Relaxed crystal structures

K3TaSe2S2 (Fmm2), relaxed in r2SCAN+rVV10:
{"group": "Fmm2", "cell": {"a": 10.106, "b": 11.896, "c": 8.011}, "sites": [["K", "4a", 0, 0, 0], ["K", "8b", 0.25, 0.25, 0.091], ["Ta", "4a", 0, 0, 0.5047], ["Se", "8c", 0, 0.1723, 0.3412], ["S", "8d", 0.1796, 0, 0.6722]]}

KBS2 (R-3c), relaxed in r2SCAN+rVV10:
{"group": "R-3c", "cell": {"a": 15.535, "c": 8.272}, "sites": [["K", "18e", 0.4507, 0, 0.25], ["B", "18e", 0.1158, 0, 0.25], ["S", "18e", 0.2297, 0, 0.25], ["S", "18e", 0.88, 0, 0.25]]}

K2TeSe2 (Cmc21), relaxed in r2SCAN+rVV10:
{"group": "Cmc2_1", "cell": {"a": 7.806, "b": 10.419, "c": 7.699}, "sites": [["K", "4a", 0, 0.4201, 0.15], ["K", "4a", 0, 0.1017, 0.3475], ["Te", "4a", 0, 0.2226, 0.7829], ["Se", "8b", 0.2482, 0.1556, -0.0111]]}

K2TeS2 (Cmc21), relaxed in r2SCAN+rVV10:
{"group": "Cmc2_1", "cell": {"a": 7.498, "b": 10.186, "c": 7.507}, "sites": [["K", "4a", 0, 0.4265, 0.15], ["K", "4a", 0, 0.1068, 0.3399], ["Te", "4a", 0, 0.2214, 0.7852], ["S", "8b", 0.2438, 0.1546, 0.9806]]}

K2TeSe2 (Immm), relaxed in r2SCAN+rVV10:
{"group": "Immm", "cell": {"a": 4.086, "b": 7.796, "c": 9.551}, "sites": [["K", "4i", 0, 0, 0.2986], ["Te", "2b", 0, 0.5, 0.5], ["Se", "4g", 0, 0.2552, 0]]}

CsKSe3 (Cmc21), relaxed in r2SCAN+rVV10:
{"group": "Cmc2_1", "cell": {"a": 8.034, "b": 10.626, "c": 7.833}, "sites": [["Cs", "4a", 0, 0.4334, 0.15], ["K", "4a", 0, 0.0999, 0.3669], ["Se", "4a", 0, 0.2091, 0.8076], ["Se", "8b", 0.2292, 0.1669, 0.992]]}

CsKSe3 (Cmc21), relaxed in r2SCAN+rVV10:
{"group": "Cmc2_1", "cell": {"a": 7.571, "b": 11.519, "c": 7.83}, "sites": [["K", "4a", 0, 0.4023, 0.15], ["Cs", "4a", 0, 0.0959, 0.3785], ["Se", "4a", 0, 0.2084, 0.8366], ["Se", "8b", 0.2549, 0.1561, 1.0008]]}

K2SeS2 (Cmc21), relaxed in r2SCAN+rVV10:
{"group": "Cmc2_1", "cell": {"a": 7.346, "b": 9.957, "c": 7.4}, "sites": [["K", "4a", 0, 0.4248, 0.15], ["K", "4a", 0, 0.1045, 0.3601], ["Se", "4a", 0, 0.2128, 0.811], ["S", "8b", 0.2374, 0.1584, 0.987]]}

KNaSeS2 (Cmc21), relaxed in r2SCAN+rVV10:
{"group": "Cmc2_1", "cell": {"a": 7.282, "b": 9.3, "c": 7.22}, "sites": [["K", "4a", 0, 0.4275, 0.15], ["Na", "4a", 0, 0.108, 0.3663], ["Se", "4a", 0, 0.2065, 0.7973], ["S", "8b", 0.2367, 0.1611, 0.9873]]}

KNaSe2S (P21), relaxed in r2SCAN+rVV10:
{"group": "P2_1", "cell": {"a": 5.91, "b": 7.332, "c": 6.137, "beta": 103.73}, "sites": [["K", "2a", 0.5721, 0.15, 0.4261], ["Na", "2a", 0.905, 0.3623, 0.1188], ["Se", "2a", 0.8061, 0.7965, 0.2149], ["Se", "2a", 0.604, 0.9976, 0.9261], ["S", "2a", 0.0767, 0.9849, 0.413]]}

K2Na2Se3S3 (P1), relaxed in r2SCAN+rVV10:
{"group": "P1", "cell": {"a": 5.902, "b": 7.3, "c": 6.01, "alpha": 90.29, "beta": 103.64, "gamma": 90.05}, "sites": [["K", "1a", 0.572, 0.15, 0.427], ["K", "1a", 0.4269, 0.6401, 0.5736], ["Na", "1a", 0.8939, 0.373, 0.1122], ["Na", "1a", 0.1015, 0.8502, 0.8934], ["Se", "1a", 0.8048, 0.7905, 0.2273], ["Se", "1a", 0.6052, 0.988, 0.9284], ["S", "1a", 0.0815, 0.9781, 0.4211], ["Se", "1a", 0.2068, 0.2931, 0.8041], ["S", "1a", 0.9274, 0.48, 0.6089], ["S", "1a", 0.3975, 0.4861, 0.0773]]}

K2Na2Se3S3 (P21), relaxed in r2SCAN+rVV10:
{"group": "P2_1", "cell": {"a": 7.363, "b": 7.303, "c": 9.358, "beta": 91}, "sites": [["K", "2a", 0.2436, 0.1441, 0.1802], ["K", "2a", 0.7578, 0.15, 0.6736], ["Na", "2a", 0.247, 0.3656, 0.8541], ["Na", "2a", 0.7443, 0.3667, 0.3589], ["Se", "2a", 0.2401, 0.7917, 0.9548], ["Se", "2a", 0.4865, 0.995, 0.9078], ["S", "2a", 0.0039, 0.98, 0.9165], ["Se", "2a", 0.7493, 0.7959, 0.4579], ["S", "2a", 0.5144, 0.9833, 0.412], ["S", "2a", 0.9843, 0.9824, 0.4139]]}

K2Na2Se3S3 (P1), relaxed in r2SCAN+rVV10:
{"group": "P1", "cell": {"a": 8.584, "b": 7.129, "c": 4.085, "alpha": 89.84, "beta": 92.91, "gamma": 89.72}, "sites": [["K", "1a", 0.55, 0, 0.08], ["K", "1a", 0.4611, 0.5102, 0.4413], ["Na", "1a", 0.9683, -0.0022, 0.0315], ["Na", "1a", 0.0315, 0.507, 0.4694], ["Se", "1a", 0.2378, 0.9891, 0.572], ["Se", "1a", 0.2344, 0.2633, -0.0879], ["S", "1a", 0.2336, 0.7371, -0.0961], ["Se", "1a", 0.7664, 0.5009, 0.9392], ["S", "1a", 0.7685, 0.2459, 0.6164], ["S", "1a", 0.7711, 0.7583, 0.6162]]}
